Relaxed structures: InAs/In0.625Al0.375Sb on InAs0.8Sb0.2(001)

Each layer is strained to the substrate's lattice, and an alloy is one quasirandom cell.

Bulk InAs, strained in its (001) plane (InAs), relaxed in r2SCAN+rVV10:
{"group": "I-4m2", "cell": {"a": 4.366, "c": 5.986}, "sites": [["As", "2d", 0, 0.5, 0.75], ["In", "2a", 0, 0, 0]]}

Bulk In0.625Al0.375Sb, strained in its (001) plane (In0.625Al0.375Sb), relaxed in r2SCAN+rVV10:
{"group": "Pm", "cell": {"a": 8.731, "b": 8.731, "c": 13.209, "beta": 90.0}, "sites": [["Al", "1a", 0.5044, 0, 0.5661], ["Al", "1b", 0.5029, 0.5, 0.059], ["Al", "1b", 0.5037, 0.5, 0.5659], ["Al", "1b", 0.9954, 0.5, 0.5659], ["Al", "2c", 0.7465, 0.2533, 0.8092], ["In", "1a", 0.5024, 0, 0.0587], ["In", "1a", 0.9951, 0, 0.5661], ["In", "1a", 0.9975, 0, 0.0588], ["In", "1b", 0.9979, 0.5, 0.0593], ["In", "2c", 0.2537, 0.2539, 0.8093], ["In", "2c", 0.2539, 0.2538, 0.316], ["In", "2c", 0.7464, 0.2538, 0.3159], ["Sb", "1a", 0.2499, 0, 0.1879], ["Sb", "1a", 0.2605, 0, 0.6831], ["Sb", "1a", 0.7387, 0, 0.6953], ["Sb", "1a", 0.75, 0, 0.1905], ["Sb", "1b", 0.2496, 0.5, 0.6756], ["Sb", "1b", 0.261, 0.5, 0.1803], ["Sb", "1b", 0.7393, 0.5, 0.1829], ["Sb", "1b", 0.7493, 0.5, 0.6879], ["Sb", "2c", 0.5016, 0.25, 0.4508], ["Sb", "2c", 0.5098, 0.2608, 0.9357], ["Sb", "2c", 0.9906, 0.2502, 0.9281], ["Sb", "2c", 0.9988, 0.2609, 0.4434]]}

A superlattice of the two layers (7 Al, 24 As, 41 In and 24 Sb atoms), relaxed in r2SCAN:
96
Lattice="8.7314 0 0 0 8.7314 0 0 0 37.7683" pbc="T T T"
In 0.008 0 0.759
In 4.357 0 0.804
In 0.009 4.366 0.806
In 4.358 4.366 0.809
As 2.172 0 2.289
As 6.559 0 2.272
As 2.182 4.366 2.307
As 6.55 4.366 2.289
In 2.18 2.178 3.789
In 6.553 2.178 3.777
In 2.18 6.553 3.789
In 6.553 6.553 3.777
As 4.369 2.181 5.269
As 8.729 2.182 5.275
As 8.729 6.549 5.275
As 4.369 6.551 5.269
In 4.367 0 6.761
In 8.73 0 6.762
In 4.367 4.366 6.761
In 8.73 4.366 6.763
As 2.183 0 8.248
As 6.549 0 8.249
As 2.182 4.366 8.252
As 6.55 4.366 8.254
In 2.18 2.18 9.74
In 6.552 2.18 9.74
In 2.18 6.552 9.74
In 6.552 6.552 9.74
As 0 2.172 11.236
As 4.367 2.179 11.222
As 0 6.559 11.236
As 4.367 6.552 11.222
In 4.368 0 12.715
In 8.73 0 12.75
In 4.368 4.366 12.701
In 8.73 4.366 12.708
As 2.202 0 14.224
As 6.531 0 14.232
As 2.186 4.366 14.183
As 6.546 4.366 14.192
In 2.202 2.2 15.69
In 6.53 2.2 15.702
In 2.202 6.531 15.69
In 6.53 6.531 15.702
As 0.006 2.187 17.155
As 4.359 2.272 17.231
As 0.006 6.545 17.155
As 4.359 6.459 17.231
In 0.012 0 18.635
In 4.354 0 18.65
Al 4.355 4.366 18.578
In 0.012 4.366 18.654
Sb 2.301 4.366 20.248
Sb 6.433 4.366 20.205
Sb 6.553 0 20.332
Sb 2.178 0 20.373
In 2.223 2.225 22.029
In 6.512 2.226 21.972
In 2.223 6.506 22.029
In 6.512 6.505 21.972
Sb 8.706 2.282 23.67
Sb 8.706 6.449 23.67
Sb 4.396 2.184 23.778
Sb 4.396 6.548 23.778
Al 4.41 0 25.287
In 8.682 0 25.279
Al 4.403 4.366 25.286
Al 8.685 4.366 25.284
Sb 2.179 4.366 26.717
Sb 2.274 0 26.817
Sb 6.542 4.366 26.887
Sb 6.449 0 26.986
In 2.218 2.218 28.479
Al 6.515 2.214 28.475
In 2.218 6.514 28.479
Al 6.515 6.518 28.475
Sb 8.645 2.185 30.03
Sb 8.645 6.546 30.03
Sb 4.456 2.286 30.143
Sb 4.456 6.446 30.143
In 4.397 0 31.746
In 8.696 0 31.745
Al 4.4 4.366 31.779
In 8.699 4.366 31.753
Sb 2.263 4.366 33.34
Sb 2.18 0 33.417
Sb 6.468 4.366 33.417
Sb 6.548 0 33.494
In 2.198 2.206 35.107
In 2.198 6.526 35.107
In 6.535 2.206 35.165
In 6.536 6.526 35.165
Sb 0.018 2.206 36.831
Sb 0.018 6.526 36.831
Sb 4.349 2.186 36.863
Sb 4.349 6.545 36.863
